Relaxed structures from a DFT study of Al on Mo's site in free-standing monolayer 2H-MoS2

They can include metastable forms and reference structures, such as a clean host or a free molecule. Learned potentials proposed many of the starting structures, and made any amorphous part.

A slab (AlMo35S72, charge +2, net moment 1 μB), relaxed in r2SCAN+rVV10:
108
Lattice="19.0338 0 0 -9.5169 16.4837 0 0 0 19" pbc="T T F"
S 3.188 1.84 7.945
S 6.359 1.838 7.94
S 9.519 1.836 7.939
S 12.688 1.839 7.94
S -1.588 4.617 7.936
S 1.602 4.609 7.938
S 4.771 4.588 7.94
S 7.938 4.583 7.94
S 11.103 4.58 7.943
S 14.269 4.576 7.939
S -3.177 7.329 7.943
S 0.001 7.338 7.941
S 3.178 7.334 7.94
S 6.35 7.325 7.94
S 9.519 7.325 7.943
S 12.687 7.325 7.938
S -4.758 10.067 7.943
S -1.586 10.073 7.94
S 1.583 10.071 7.941
S 4.752 10.062 7.942
S 7.937 10.067 7.94
S 11.098 10.069 7.939
S -6.312 12.798 7.936
S -3.161 12.815 7.941
S -0.004 12.818 7.941
S 3.154 12.809 7.94
S 6.301 12.781 7.931
S 4.703 15.549 7.932
S -4.724 15.566 7.938
S -1.576 15.569 7.939
S 1.574 15.568 7.941
S 15.879 1.815 7.954
S 0 1.865 7.96
S 9.512 12.844 7.954
S -7.902 15.549 7.961
S 7.864 15.528 7.965
Al 0.007 0.002 9.494
Mo 3.234 0 9.499
Mo 6.365 0.005 9.5
Mo 9.517 0.005 9.5
Mo 12.672 0.007 9.5
Mo 11.102 2.747 9.5
Mo 14.28 2.745 9.5
Mo -1.582 2.823 9.5
Mo 1.617 2.8 9.499
Mo 4.774 2.756 9.5
Mo 7.939 2.753 9.5
Mo 0.005 5.509 9.5
Mo 3.187 5.509 9.5
Mo 6.354 5.498 9.5
Mo 9.52 5.496 9.5
Mo 12.69 5.498 9.5
Mo 15.85 5.494 9.5
Mo -1.587 8.247 9.5
Mo 1.588 8.244 9.5
Mo 4.763 8.238 9.5
Mo 7.931 8.241 9.5
Mo 11.107 8.24 9.5
Mo 14.27 8.238 9.5
Mo -3.168 10.985 9.5
Mo -0.001 10.988 9.5
Mo 3.165 10.982 9.5
Mo 6.342 10.97 9.5
Mo 9.517 10.993 9.5
Mo 12.684 10.979 9.5
Mo -7.862 13.7 9.499
Mo -4.743 13.733 9.5
Mo -1.583 13.737 9.5
Mo 1.577 13.733 9.5
Mo 4.737 13.723 9.5
Mo 7.846 13.679 9.5
Mo 6.254 16.439 9.499
S 15.879 1.815 11.045
S 0 1.863 11.036
S 9.512 12.844 11.045
S 7.866 15.529 11.032
S -7.903 15.551 11.035
S 3.187 1.84 11.054
S 6.359 1.838 11.059
S 9.519 1.836 11.061
S 12.688 1.839 11.06
S -1.589 4.617 11.063
S 1.602 4.609 11.061
S 4.771 4.587 11.06
S 7.938 4.583 11.06
S 11.104 4.58 11.057
S 14.269 4.576 11.06
S -3.177 7.329 11.056
S 0.001 7.338 11.059
S 3.178 7.333 11.061
S 6.35 7.325 11.061
S 9.519 7.325 11.057
S 12.687 7.325 11.062
S -4.758 10.067 11.056
S -1.586 10.073 11.06
S 1.583 10.071 11.059
S 4.753 10.062 11.059
S 7.937 10.068 11.06
S 11.098 10.069 11.061
S -6.312 12.799 11.064
S -3.161 12.815 11.059
S -0.004 12.818 11.059
S 3.153 12.809 11.06
S 6.301 12.781 11.069
S 4.704 15.549 11.068
S -4.724 15.566 11.061
S -1.576 15.569 11.06
S 1.574 15.568 11.059

A slab (AlMo35S72, net moment 3 μB), relaxed in r2SCAN+rVV10:
108
Lattice="19.0338 0 0 -9.5169 16.4837 0 0 0 19" pbc="T T F"
S 6.348 1.833 7.944
S 9.516 1.832 7.943
S 12.685 1.832 7.943
S -1.592 4.616 7.933
S 1.591 4.616 7.934
S 4.761 4.582 7.944
S 7.931 4.579 7.945
S 11.102 4.579 7.945
S 14.272 4.582 7.944
S -3.175 7.335 7.942
S 0 7.34 7.943
S 3.174 7.335 7.942
S 6.345 7.325 7.943
S 9.516 7.325 7.945
S 12.688 7.326 7.943
S -4.752 10.067 7.942
S -1.584 10.075 7.942
S 1.583 10.075 7.942
S 4.752 10.067 7.942
S 7.929 10.069 7.944
S 11.104 10.069 7.944
S -6.316 12.797 7.934
S -3.16 12.813 7.943
S -0.001 12.818 7.941
S 3.16 12.813 7.943
S 6.315 12.797 7.933
S -4.724 15.554 7.933
S -1.578 15.565 7.942
S 1.577 15.565 7.942
S 4.723 15.554 7.933
S 3.168 1.829 7.956
S 15.865 1.829 7.956
S 0 1.861 7.968
S 9.516 12.825 7.956
S -7.905 15.553 7.968
S 7.905 15.553 7.968
Al -0.001 0 9.5
Mo 9.516 0 9.5
Mo 7.932 2.747 9.5
Mo 11.1 2.747 9.5
Mo -1.602 2.819 9.5
Mo 1.601 2.819 9.5
Mo 4.764 2.751 9.5
Mo 14.269 2.75 9.5
Mo -3.177 5.509 9.5
Mo 0 5.513 9.5
Mo 3.176 5.509 9.5
Mo 6.345 5.496 9.5
Mo 9.516 5.494 9.5
Mo 12.688 5.496 9.5
Mo -4.759 8.242 9.5
Mo -1.588 8.249 9.5
Mo 1.587 8.249 9.5
Mo 4.758 8.242 9.5
Mo 7.929 8.24 9.5
Mo 11.104 8.24 9.5
Mo -6.335 10.978 9.5
Mo -3.167 10.985 9.5
Mo 0 10.989 9.5
Mo 3.166 10.985 9.5
Mo 6.334 10.978 9.5
Mo 9.516 10.982 9.5
Mo -7.877 13.687 9.5
Mo -4.743 13.727 9.5
Mo -1.58 13.734 9.5
Mo 1.579 13.734 9.5
Mo 4.742 13.727 9.5
Mo 7.876 13.687 9.5
Mo -6.275 16.461 9.5
Mo -3.158 16.48 9.5
Mo 3.157 16.48 9.5
Mo 6.274 16.461 9.5
S 3.168 1.829 11.045
S 15.865 1.829 11.044
S -0.001 1.861 11.032
S 9.516 12.825 11.045
S -7.906 15.553 11.032
S 7.905 15.553 11.032
S 6.348 1.832 11.057
S 9.516 1.832 11.057
S 12.685 1.832 11.056
S -1.592 4.615 11.067
S 1.591 4.615 11.067
S 4.761 4.582 11.057
S 7.931 4.579 11.056
S 11.102 4.579 11.056
S 14.272 4.582 11.056
S -3.175 7.335 11.058
S -0.001 7.34 11.057
S 3.174 7.335 11.058
S 6.345 7.325 11.057
S 9.516 7.325 11.056
S 12.688 7.325 11.057
S -4.752 10.067 11.058
S -1.584 10.075 11.059
S 1.583 10.075 11.059
S 4.751 10.067 11.058
S 7.929 10.069 11.057
S 11.104 10.069 11.057
S -6.316 12.797 11.067
S -3.16 12.813 11.057
S 0 12.818 11.059
S 3.16 12.814 11.057
S 6.315 12.797 11.067
S -4.724 15.554 11.067
S -1.578 15.565 11.058
S 1.577 15.565 11.058
S 4.723 15.554 11.067

A slab (AlMo35S72, net moment 1 μB), relaxed in r2SCAN+rVV10:
108
Lattice="19.0338 0 0 -9.5169 16.4837 0 0 0 19" pbc="T T F"
S 6.35 1.833 7.941
S 9.518 1.833 7.942
S 12.685 1.833 7.944
S -1.593 4.617 7.933
S 1.592 4.619 7.931
S 4.762 4.583 7.941
S 7.932 4.58 7.943
S 11.102 4.58 7.943
S 14.272 4.581 7.944
S -3.175 7.336 7.941
S 0 7.343 7.941
S 3.175 7.337 7.94
S 6.346 7.327 7.942
S 9.517 7.326 7.943
S 12.688 7.326 7.942
S -4.753 10.068 7.941
S -1.584 10.076 7.94
S 1.584 10.077 7.941
S 4.752 10.069 7.942
S 7.929 10.07 7.944
S 11.103 10.07 7.943
S -6.316 12.799 7.936
S -3.159 12.814 7.942
S 0 12.819 7.941
S 3.16 12.815 7.944
S 6.317 12.8 7.938
S -4.721 15.554 7.932
S -1.577 15.566 7.941
S 1.577 15.566 7.943
S 4.722 15.555 7.937
S 3.167 1.831 7.954
S 15.867 1.83 7.957
S 0 1.866 7.967
S 9.517 12.826 7.955
S -7.902 15.554 7.967
S 7.903 15.557 7.972
Al -0.001 0.006 9.499
Mo 9.517 0.001 9.5
Mo 12.672 -0.002 9.501
Mo 7.933 2.748 9.498
Mo 11.101 2.748 9.5
Mo -1.603 2.82 9.499
Mo 1.603 2.822 9.498
Mo 4.765 2.751 9.498
Mo 14.269 2.75 9.501
Mo -3.178 5.511 9.499
Mo 0 5.516 9.498
Mo 3.177 5.511 9.498
Mo 6.346 5.498 9.498
Mo 9.517 5.495 9.499
Mo 12.688 5.498 9.499
Mo -4.759 8.243 9.499
Mo 4.759 8.243 9.499
Mo 7.93 8.241 9.499
Mo 11.104 8.24 9.499
Mo -1.587 8.25 9.498
Mo 1.587 8.251 9.498
Mo -6.335 10.978 9.5
Mo -3.167 10.986 9.499
Mo 0 10.99 9.499
Mo 3.167 10.986 9.5
Mo 6.335 10.978 9.501
Mo 9.517 10.984 9.501
Mo -7.881 13.689 9.5
Mo -4.74 13.728 9.499
Mo -1.579 13.734 9.499
Mo 1.579 13.734 9.5
Mo 4.74 13.728 9.502
Mo 7.883 13.69 9.503
Mo -6.275 16.459 9.498
Mo -3.156 16.482 9.499
Mo 6.276 16.46 9.504
S 3.167 1.832 11.042
S 15.867 1.833 11.046
S 0.001 1.867 11.03
S 9.519 12.825 11.049
S -7.901 15.555 11.032
S 7.904 15.556 11.035
S 6.349 1.834 11.055
S 9.516 1.834 11.056
S 12.684 1.834 11.058
S -1.592 4.618 11.064
S 1.592 4.619 11.064
S 4.762 4.582 11.054
S 7.931 4.58 11.054
S 11.102 4.581 11.055
S 14.272 4.583 11.056
S -3.175 7.336 11.057
S 0 7.342 11.055
S 3.175 7.336 11.056
S 6.345 7.326 11.055
S 9.517 7.325 11.055
S 12.688 7.326 11.056
S -4.752 10.068 11.057
S -1.584 10.076 11.057
S 1.583 10.075 11.058
S 4.752 10.068 11.058
S 7.929 10.069 11.057
S 11.104 10.069 11.056
S -6.315 12.799 11.064
S -3.159 12.814 11.056
S 0 12.818 11.058
S 3.159 12.813 11.058
S 6.317 12.798 11.066
S -4.722 15.555 11.065
S -1.577 15.566 11.057
S 1.576 15.566 11.058
S 4.721 15.555 11.069

A slab (AlMo35S72, charge +1, net moment 2 μB), relaxed in r2SCAN+rVV10:
108
Lattice="19.0338 0 0 -9.5169 16.4837 0 0 0 19" pbc="T T F"
S 6.354 1.835 7.944
S 9.52 1.833 7.941
S 12.695 1.835 7.94
S -1.586 4.628 7.934
S 1.604 4.624 7.934
S 4.769 4.586 7.943
S 7.937 4.579 7.944
S 11.107 4.576 7.945
S 14.276 4.572 7.94
S -3.176 7.333 7.944
S 0.002 7.345 7.941
S 3.178 7.338 7.941
S 6.349 7.323 7.943
S 9.52 7.32 7.943
S 12.69 7.322 7.941
S -4.756 10.068 7.942
S -1.587 10.077 7.941
S 1.583 10.075 7.942
S 4.751 10.062 7.94
S 7.929 10.06 7.942
S 11.104 10.063 7.943
S -6.328 12.804 7.939
S -3.167 12.817 7.944
S -0.004 12.819 7.941
S 3.156 12.809 7.94
S 6.314 12.782 7.933
S 9.517 12.811 7.95
S 4.716 15.543 7.932
S -4.736 15.562 7.939
S -1.581 15.568 7.943
S 1.578 15.567 7.943
S 3.18 1.836 7.951
S 15.895 1.813 7.959
S 0.007 1.889 7.966
S 7.884 15.533 7.965
S -7.926 15.565 7.959
Mo 6.355 0.001 9.501
Mo 9.517 0.003 9.5
Mo 12.682 0.003 9.499
Mo 7.939 2.748 9.501
Mo 11.107 2.743 9.5
Mo 14.286 2.741 9.499
Mo -1.572 2.839 9.5
Mo 1.617 2.824 9.501
Mo 4.77 2.755 9.502
Mo 0.006 5.518 9.5
Mo 3.186 5.515 9.501
Mo 6.352 5.495 9.501
Mo 9.521 5.492 9.501
Mo 12.695 5.493 9.5
Mo 15.855 5.499 9.5
Mo 1.589 8.249 9.5
Mo 4.76 8.24 9.501
Mo 7.933 8.235 9.501
Mo 11.106 8.234 9.5
Mo 14.272 8.24 9.5
Mo -1.587 8.251 9.5
Mo -3.171 10.986 9.5
Mo -0.002 10.99 9.5
Mo 3.167 10.983 9.5
Mo 6.334 10.966 9.5
Mo 9.515 10.975 9.5
Mo 12.693 10.979 9.5
Mo -7.9 13.692 9.5
Mo -4.752 13.733 9.501
Mo -1.584 13.737 9.5
Mo 1.578 13.732 9.499
Mo 4.741 13.719 9.499
Mo 7.88 13.672 9.499
Mo 6.273 16.425 9.498
Al -9.507 16.478 9.495
Mo -6.291 16.479 9.501
S 15.894 1.812 11.04
S 0.006 1.888 11.032
S 7.886 15.535 11.03
S -7.928 15.566 11.039
S 3.18 1.836 11.051
S 6.354 1.835 11.059
S 9.521 1.833 11.059
S 12.696 1.834 11.059
S -1.587 4.628 11.066
S 1.603 4.624 11.068
S 4.769 4.586 11.06
S 7.938 4.579 11.059
S 11.107 4.576 11.056
S 14.276 4.571 11.058
S -3.176 7.333 11.056
S 0.001 7.345 11.059
S 3.178 7.338 11.061
S 6.349 7.323 11.059
S 9.52 7.32 11.058
S 12.69 7.321 11.059
S -4.756 10.068 11.058
S -1.587 10.077 11.059
S 1.583 10.075 11.058
S 4.751 10.063 11.06
S 7.929 10.061 11.059
S 11.104 10.063 11.058
S -6.329 12.804 11.062
S -3.167 12.817 11.057
S -0.003 12.819 11.059
S 3.157 12.81 11.058
S 6.314 12.783 11.066
S 9.516 12.812 11.05
S 4.716 15.543 11.065
S -4.736 15.562 11.063
S -1.58 15.568 11.059
S 1.579 15.567 11.056

A slab (AlMo35S72, charge +1), relaxed in r2SCAN+rVV10:
108
Lattice="19.0338 0 0 -9.5169 16.4837 0 0 0 19" pbc="T T F"
S 3.186 1.839 7.934
S 6.355 1.836 7.94
S 9.519 1.836 7.94
S 12.691 1.84 7.945
S -1.591 4.623 7.937
S 1.597 4.597 7.949
S 4.767 4.585 7.941
S 7.936 4.582 7.941
S 11.104 4.58 7.943
S 14.272 4.581 7.939
S -3.174 7.333 7.944
S 0.002 7.341 7.94
S 3.176 7.331 7.941
S 6.349 7.325 7.94
S 9.518 7.326 7.943
S 12.689 7.326 7.941
S -4.753 10.067 7.943
S -1.583 10.074 7.941
S 1.585 10.072 7.941
S 4.753 10.062 7.941
S 7.939 10.071 7.944
S 11.104 10.069 7.938
S -6.308 12.793 7.934
S -3.158 12.814 7.938
S -0.001 12.819 7.941
S 3.156 12.811 7.943
S 6.303 12.786 7.932
S 4.708 15.55 7.932
S -4.737 15.569 7.947
S -1.58 15.568 7.939
S 1.574 15.568 7.941
S 15.872 1.809 7.958
S -0.018 1.866 7.969
S 9.503 12.842 7.957
S -7.909 15.534 7.966
S 7.866 15.53 7.964
Mo 3.207 0.019 9.498
Mo 6.361 0.005 9.498
Mo 9.516 0.004 9.499
Mo 12.673 0.001 9.5
Mo 11.102 2.748 9.499
Mo -1.568 2.823 9.501
Mo 1.62 2.767 9.5
Mo 4.767 2.752 9.499
Mo 7.936 2.752 9.498
Mo 14.282 2.755 9.501
Mo -0.001 5.517 9.501
Mo 3.185 5.506 9.5
Mo 6.351 5.497 9.499
Mo 9.52 5.496 9.499
Mo 12.69 5.496 9.5
Mo 15.85 5.502 9.501
Mo -4.76 8.241 9.5
Mo -1.584 8.248 9.5
Mo 1.588 8.245 9.5
Mo 4.762 8.238 9.5
Mo 7.931 8.24 9.499
Mo 11.105 8.242 9.499
Mo -3.166 10.987 9.499
Mo 0.001 10.989 9.5
Mo 3.167 10.982 9.5
Mo 6.338 10.974 9.5
Mo 9.527 10.991 9.499
Mo 12.69 10.975 9.499
Mo -7.854 13.713 9.498
Mo -4.739 13.724 9.498
Mo -1.582 13.736 9.499
Mo 1.577 13.735 9.5
Mo 4.739 13.725 9.5
Mo 7.854 13.67 9.5
Mo 6.25 16.451 9.501
Al 9.51 16.479 9.5
S 15.872 1.809 11.044
S -0.017 1.866 11.032
S 9.504 12.842 11.042
S -7.908 15.535 11.031
S 7.867 15.53 11.036
S -4.736 15.569 11.049
S 3.187 1.839 11.063
S 6.355 1.836 11.056
S 9.518 1.836 11.058
S 12.69 1.84 11.056
S -1.591 4.623 11.065
S 1.598 4.597 11.051
S 4.768 4.584 11.057
S 7.936 4.581 11.057
S 11.103 4.58 11.056
S 14.272 4.582 11.062
S -3.175 7.333 11.057
S 0.002 7.341 11.061
S 3.176 7.33 11.059
S 6.349 7.324 11.058
S 9.518 7.325 11.056
S 12.689 7.326 11.058
S -4.753 10.068 11.056
S -1.583 10.075 11.059
S 1.584 10.072 11.059
S 4.753 10.062 11.058
S 7.939 10.07 11.055
S 11.104 10.069 11.061
S -6.308 12.794 11.063
S -3.158 12.815 11.059
S -0.002 12.82 11.058
S 3.156 12.811 11.057
S 6.303 12.785 11.068
S 4.708 15.55 11.068
S -1.58 15.569 11.058
S 1.573 15.568 11.058

A slab (AlMo35S72, charge +1, net moment 2 μB), relaxed in HSE06:
108
Lattice="18.902 0 0 -9.451 16.3696 0 0 0 19" pbc="T T F"
S 6.311 1.823 7.949
S 9.456 1.82 7.948
S 12.608 1.821 7.95
S 7.883 4.547 7.949
S 14.177 4.54 7.949
S -1.576 4.604 7.936
S 1.593 4.597 7.938
S 4.736 4.557 7.948
S 0.001 7.297 7.949
S 3.156 7.289 7.946
S 6.305 7.273 7.949
S 9.454 7.269 7.95
S 12.602 7.27 7.949
S -4.724 9.999 7.949
S -1.577 10.008 7.948
S 1.57 10.007 7.949
S 4.716 9.992 7.947
S 7.873 9.99 7.949
S 11.027 9.992 7.95
S -6.283 12.714 7.942
S -0.005 12.731 7.948
S 3.132 12.72 7.95
S 6.266 12.692 7.94
S 4.676 15.432 7.937
S -4.701 15.454 7.942
S -1.57 15.461 7.949
S 3.16 1.825 7.957
S 15.787 1.798 7.972
S 0.004 1.89 7.972
S 11.03 4.544 7.952
S -3.155 7.284 7.951
S -3.146 12.729 7.951
S 9.451 12.721 7.959
S 7.816 15.421 7.974
S -7.868 15.455 7.964
S 1.566 15.459 7.952
Mo 6.311 0.001 9.498
Mo 9.45 0.004 9.5
Mo 12.593 0 9.501
Mo 4.739 2.738 9.498
Mo 7.885 2.729 9.499
Mo 11.031 2.724 9.5
Mo 14.183 2.724 9.5
Mo -1.559 2.835 9.5
Mo 1.61 2.813 9.498
Mo -3.155 5.463 9.5
Mo 0.004 5.484 9.499
Mo 3.163 5.48 9.498
Mo 6.308 5.458 9.498
Mo 9.456 5.454 9.499
Mo 12.608 5.454 9.5
Mo -1.576 8.195 9.499
Mo 1.578 8.194 9.499
Mo 4.727 8.184 9.499
Mo 7.878 8.177 9.499
Mo 11.03 8.176 9.499
Mo 14.172 8.184 9.499
Mo -6.296 10.904 9.499
Mo -3.15 10.911 9.499
Mo -0.004 10.915 9.5
Mo 3.144 10.906 9.5
Mo 6.287 10.89 9.5
Mo 9.449 10.896 9.499
Mo -7.841 13.594 9.498
Mo -4.72 13.638 9.499
Mo -1.573 13.642 9.499
Mo 1.565 13.637 9.5
Mo 4.704 13.624 9.501
Mo 7.82 13.569 9.5
Mo 6.216 16.303 9.501
Al -9.442 16.365 9.495
Mo -6.242 16.363 9.497
S 3.16 1.824 11.037
S 6.31 1.823 11.047
S 15.788 1.799 11.029
S 0.005 1.889 11.023
S 7.882 4.547 11.048
S 11.03 4.545 11.047
S 4.736 4.556 11.048
S -3.154 7.284 11.047
S 0.002 7.297 11.05
S 6.305 7.273 11.049
S 9.454 7.269 11.048
S -4.724 9.999 11.049
S 7.873 9.989 11.049
S 11.028 9.993 11.048
S -3.147 12.73 11.047
S 9.452 12.721 11.039
S 7.818 15.421 11.024
S -7.869 15.457 11.03
S -1.571 15.461 11.049
S 1.565 15.459 11.048
S 9.455 1.82 11.05
S 12.608 1.822 11.051
S 14.177 4.54 11.051
S -1.575 4.604 11.063
S 1.593 4.597 11.059
S 3.156 7.289 11.051
S 12.602 7.271 11.05
S -1.577 10.008 11.051
S 1.57 10.006 11.05
S 4.716 9.992 11.052
S -6.284 12.715 11.055
S -0.006 12.731 11.051
S 3.132 12.719 11.051
S 6.267 12.691 11.061
S 4.676 15.432 11.064
S -4.702 15.454 11.055

A slab (AlMo35S72, charge +1), relaxed in HSE06:
108
Lattice="18.902 0 0 -9.451 16.3696 0 0 0 19" pbc="T T F"
S 3.175 1.833 7.942
S 14.173 4.546 7.947
S -1.578 4.59 7.943
S 0.002 7.286 7.949
S 3.153 7.278 7.949
S -1.576 10.003 7.949
S 1.569 9.999 7.949
S 4.716 9.989 7.95
S 11.024 10.001 7.948
S -6.264 12.707 7.943
S -3.14 12.728 7.949
S -0.007 12.728 7.949
S 3.126 12.717 7.949
S 6.249 12.69 7.936
S 4.664 15.436 7.936
S -1.572 15.461 7.949
S 1.558 15.459 7.949
S 6.314 1.824 7.953
S 9.452 1.823 7.95
S 12.603 1.826 7.953
S 15.769 1.792 7.969
S -0.012 1.86 7.974
S 11.027 4.548 7.953
S 1.591 4.561 7.958
S 4.737 4.556 7.953
S 7.883 4.551 7.952
S -3.154 7.279 7.953
S 6.305 7.275 7.951
S 9.452 7.275 7.953
S 12.6 7.275 7.951
S -4.724 9.998 7.953
S 7.883 10.002 7.954
S 9.436 12.761 7.97
S -7.847 15.428 7.975
S 7.79 15.41 7.975
S -4.706 15.467 7.958
Al 0.017 0.009 9.502
Mo 3.186 0.037 9.503
Mo 6.317 0.003 9.502
Mo 9.447 0.003 9.5
Mo 1.624 2.741 9.503
Mo 4.74 2.737 9.503
Mo 7.884 2.734 9.502
Mo 11.026 2.728 9.501
Mo 14.182 2.735 9.501
Mo -1.551 2.808 9.502
Mo 0 5.475 9.502
Mo 3.162 5.469 9.502
Mo 6.31 5.461 9.502
Mo 9.455 5.458 9.501
Mo 12.603 5.457 9.501
Mo 15.742 5.459 9.501
Mo -1.575 8.188 9.501
Mo 1.576 8.185 9.501
Mo 4.727 8.179 9.501
Mo 7.876 8.185 9.501
Mo 11.028 8.186 9.501
Mo 14.173 8.183 9.501
Mo -3.146 10.911 9.501
Mo -0.003 10.911 9.5
Mo 3.14 10.902 9.5
Mo 6.289 10.897 9.5
Mo 9.459 10.914 9.501
Mo 12.599 10.903 9.501
Mo -7.793 13.622 9.502
Mo -4.709 13.631 9.502
Mo -1.574 13.641 9.5
Mo 1.561 13.638 9.499
Mo 4.697 13.625 9.499
Mo 7.78 13.571 9.501
Mo 6.192 16.323 9.5
Mo 3.131 16.367 9.499
S 12.603 1.825 11.048
S 15.767 1.791 11.033
S -0.014 1.86 11.03
S 11.027 4.548 11.05
S 1.591 4.562 11.047
S -3.154 7.279 11.049
S 9.452 7.275 11.05
S -4.723 9.998 11.049
S 7.882 10.002 11.049
S 3.126 12.718 11.049
S 9.435 12.76 11.033
S -7.847 15.428 11.03
S 7.789 15.41 11.028
S -4.705 15.466 11.047
S 1.559 15.458 11.05
S 3.175 1.833 11.064
S 6.315 1.824 11.052
S 9.453 1.822 11.051
S 14.173 4.546 11.055
S -1.579 4.591 11.06
S 4.737 4.557 11.052
S 7.883 4.551 11.052
S 0.002 7.287 11.053
S 3.153 7.279 11.053
S 6.305 7.275 11.052
S 12.6 7.274 11.051
S -1.576 10.003 11.051
S 1.569 10 11.051
S 4.716 9.99 11.051
S 11.024 10.001 11.055
S -6.264 12.707 11.06
S -3.139 12.727 11.053
S -0.006 12.728 11.05
S 6.247 12.69 11.064
S 4.663 15.435 11.063
S -1.571 15.46 11.053

A slab (AlMo35S72, charge +1), relaxed in HSE06:
108
Lattice="18.902 0 0 -9.451 16.3696 0 0 0 19" pbc="T T F"
S 6.312 1.823 7.95
S 9.456 1.82 7.949
S 12.608 1.822 7.949
S 14.178 4.54 7.949
S -1.575 4.606 7.935
S 1.593 4.596 7.941
S 0.002 7.298 7.949
S 3.157 7.289 7.948
S 6.306 7.273 7.95
S 12.603 7.271 7.949
S -4.723 10 7.95
S -1.576 10.009 7.948
S 1.571 10.006 7.949
S 4.718 9.992 7.947
S 11.029 9.992 7.95
S -6.283 12.715 7.945
S -0.005 12.731 7.949
S 3.133 12.72 7.949
S 6.268 12.693 7.941
S 4.675 15.431 7.936
S -4.702 15.455 7.945
S -1.57 15.461 7.95
S 3.16 1.827 7.958
S 15.789 1.798 7.974
S 0.001 1.892 7.973
S 7.884 4.548 7.95
S 11.031 4.545 7.952
S 4.737 4.556 7.95
S -3.154 7.285 7.952
S 9.455 7.269 7.95
S 7.875 9.99 7.95
S -3.145 12.729 7.951
S 9.449 12.72 7.958
S 7.813 15.423 7.973
S -7.87 15.457 7.968
S 1.566 15.46 7.952
Al 0.001 0 9.498
Mo 6.312 0.002 9.5
Mo 9.45 0.004 9.5
Mo 12.593 0 9.5
Mo 4.74 2.736 9.5
Mo 7.885 2.73 9.5
Mo 11.032 2.724 9.5
Mo 14.184 2.724 9.5
Mo -1.558 2.84 9.5
Mo 1.614 2.809 9.5
Mo -3.154 5.464 9.5
Mo 0.004 5.484 9.5
Mo 3.164 5.479 9.5
Mo 6.309 5.458 9.5
Mo 9.457 5.454 9.5
Mo 12.608 5.455 9.5
Mo -1.576 8.196 9.5
Mo 1.579 8.194 9.5
Mo 4.728 8.184 9.5
Mo 7.879 8.177 9.5
Mo 11.03 8.177 9.5
Mo 14.173 8.185 9.5
Mo -6.296 10.903 9.5
Mo -3.149 10.912 9.5
Mo -0.003 10.915 9.5
Mo 3.145 10.906 9.5
Mo 6.288 10.891 9.5
Mo 9.452 10.897 9.5
Mo -7.844 13.599 9.499
Mo -4.718 13.638 9.5
Mo -1.573 13.642 9.5
Mo 1.566 13.637 9.5
Mo 4.704 13.625 9.5
Mo 7.826 13.568 9.5
Mo 6.213 16.299 9.5
Mo -6.247 16.364 9.499
S 3.16 1.827 11.041
S 6.312 1.823 11.05
S 15.789 1.798 11.027
S 0.001 1.892 11.026
S 7.883 4.548 11.049
S 11.031 4.545 11.048
S 4.737 4.555 11.049
S -3.154 7.285 11.048
S 6.306 7.273 11.05
S 9.455 7.269 11.049
S -4.723 10 11.05
S 7.875 9.99 11.049
S 11.029 9.993 11.05
S -3.145 12.729 11.048
S 9.449 12.721 11.041
S 7.814 15.423 11.026
S -7.871 15.458 11.03
S -1.57 15.461 11.05
S 1.566 15.459 11.048
S 9.456 1.82 11.051
S 12.608 1.822 11.051
S 14.178 4.54 11.051
S -1.575 4.607 11.064
S 1.593 4.595 11.059
S 0.002 7.298 11.05
S 3.157 7.289 11.052
S 12.603 7.271 11.051
S -1.577 10.009 11.051
S 1.571 10.006 11.051
S 4.718 9.992 11.052
S -6.284 12.715 11.054
S -0.005 12.731 11.051
S 3.133 12.719 11.05
S 6.268 12.693 11.059
S 4.675 15.431 11.065
S -4.702 15.455 11.054
